Relaxed crystal structures

ThGe (P63/mmc), relaxed in r2SCAN:
{"group": "P6_3/mmc", "cell": {"a": 4.275, "c": 14.658}, "sites": [["Th", "4f", "1/3", "2/3", 0.1212], ["Ge", "2a", 0, 0, 0], ["Ge", "2d", "1/3", "2/3", 0.75]]}

PaGe (Pnma), relaxed in r2SCAN:
{"group": "Pnma", "cell": {"a": 7.69, "b": 4.177, "c": 5.696}, "sites": [["Pa", "4c", 0.1905, 0.25, 0.1431], ["Ge", "4c", 0.0385, 0.25, 0.6684]]}

PaGe (P63/mmc), relaxed in r2SCAN:
{"group": "P6_3/mmc", "cell": {"a": 4.129, "c": 13.828}, "sites": [["Pa", "4f", "1/3", "2/3", 0.1229], ["Ge", "2a", 0, 0, 0], ["Ge", "2d", "1/3", "2/3", 0.75]]}
